Relaxed crystal structures

BaWO4 (P21/c), relaxed in r2SCAN:
{"group": "P2_1/c", "cell": {"a": 7.513, "b": 7.168, "c": 14.758, "beta": 116.23}, "sites": [["Ba", "4e", -0.0002, 0.1539, 0.1574], ["Ba", "4e", 0.4969, 0.5633, 0.8536], ["W", "4e", 0.0112, 0.1563, 0.4186], ["W", "4e", 0.4269, 0.5546, 0.5838], ["O", "4e", 0.1237, 0.0736, 0.5746], ["O", "4e", 0.1437, 0.7515, 0.7056], ["O", "4e", 0.1606, 0.1358, 0.974], ["O", "4e", 0.1779, 0.0232, 0.3875], ["O", "4e", 0.2235, 0.7264, 0.5465], ["O", "4e", 0.3797, 0.0856, 0.1718], ["O", "4e", 0.374, 0.1885, 0.83], ["O", "4e", 0.4223, 0.635, 0.4464]]}

CeThO4 (I41/amd), relaxed in r2SCAN:
{"group": "I4_1/amd", "origin": 1, "cell": {"a": 5.523, "c": 11.044}, "sites": [["Ce", "4a", 0, 0, 0], ["Th", "4b", 0, 0, 0.5], ["O", "16f", 0.2451, 0.25, 0.125]]}

CeThO4 (Fd-3m), relaxed in r2SCAN:
{"group": "Fd-3m", "origin": 2, "cell": {"a": 11.047}, "sites": [["Ce", "16c", 0, 0, 0], ["Th", "16d", 0.5, 0.5, 0.5], ["O", "48f", 0.372, 0.125, 0.125], ["O", "8a", 0.125, 0.125, 0.125], ["O", "8b", 0.375, 0.375, 0.375]]}

ThPaO4 (Fd-3m), relaxed in r2SCAN:
{"group": "Fd-3m", "origin": 2, "cell": {"a": 11.086}, "sites": [["Pa", "16c", 0, 0, 0], ["Th", "16d", 0.5, 0.5, 0.5], ["O", "48f", 0.3716, 0.125, 0.125], ["O", "8a", 0.125, 0.125, 0.125], ["O", "8b", 0.375, 0.375, 0.375]]}

ThNpO4 (Fd-3m), relaxed in r2SCAN:
{"group": "Fd-3m", "origin": 2, "cell": {"a": 11.038}, "sites": [["Np", "16c", 0, 0, 0], ["Th", "16d", 0.5, 0.5, 0.5], ["O", "48f", 0.371, 0.125, 0.125], ["O", "8a", 0.125, 0.125, 0.125], ["O", "8b", 0.375, 0.375, 0.375]]}

LaPaO4 (Fd-3m), relaxed in r2SCAN:
{"group": "Fd-3m", "origin": 2, "cell": {"a": 11.07}, "sites": [["Pa", "16c", 0, 0, 0], ["La", "16d", 0.5, 0.5, 0.5], ["O", "48f", 0.3553, 0.125, 0.125], ["O", "8a", 0.125, 0.125, 0.125], ["O", "8b", 0.375, 0.375, 0.375]]}

YPaO4 (Fd-3m), relaxed in SCAN:
{"group": "Fd-3m", "origin": 2, "cell": {"a": 10.747}, "sites": [["Pa", "16c", 0, 0, 0], ["Y", "16d", 0.5, 0.5, 0.5], ["O", "48f", 0.3631, 0.125, 0.125], ["O", "8a", 0.125, 0.125, 0.125], ["O", "8b", 0.375, 0.375, 0.375]]}

NdPaO4 (Fd-3m), relaxed in r2SCAN:
{"group": "Fd-3m", "origin": 2, "cell": {"a": 10.97}, "sites": [["Pa", "16c", 0, 0, 0], ["Nd", "16d", 0.5, 0.5, 0.5], ["O", "48f", 0.3577, 0.125, 0.125], ["O", "8a", 0.125, 0.125, 0.125], ["O", "8b", 0.375, 0.375, 0.375]]}

NdPaO4 (R-3m), relaxed in r2SCAN:
{"group": "R-3m", "cell": {"a": 3.909, "c": 18.726}, "sites": [["Nd", "3a", 0, 0, 0], ["Pa", "3b", 0, 0, 0.5], ["O", "6c", 0, 0, 0.1332], ["O", "6c", 0, 0, 0.384]]}

CeThO4 (R-3m), relaxed in r2SCAN:
{"group": "R-3m", "cell": {"a": 3.909, "c": 19.105}, "sites": [["Th", "3a", 0, 0, 0], ["Ce", "3b", 0, 0, 0.5], ["O", "6c", 0, 0, 0.1266], ["O", "6c", 0, 0, 0.3765]]}

CeThO4 (R-3m), relaxed in r2SCAN:
{"group": "R-3m", "cell": {"a": 3.912, "c": 38.138}, "sites": [["Ce", "6c", 0, 0, 0.1264], ["Th", "6c", 0, 0, 0.3763], ["O", "6c", 0, 0, 0.0645], ["O", "6c", 0, 0, 0.1869], ["O", "6c", 0, 0, 0.312], ["O", "6c", 0, 0, 0.4396]]}

CeThO4 (Pmmn), relaxed in r2SCAN:
{"group": "Pmmn", "origin": 2, "cell": {"a": 3.913, "b": 5.522, "c": 7.798}, "sites": [["Ce", "2a", 0.25, 0.25, 0.1216], ["Th", "2a", 0.25, 0.25, 0.6282], ["O", "4e", 0.25, 0.9974, 0.8794], ["O", "4e", 0.25, 0.0027, 0.3709]]}
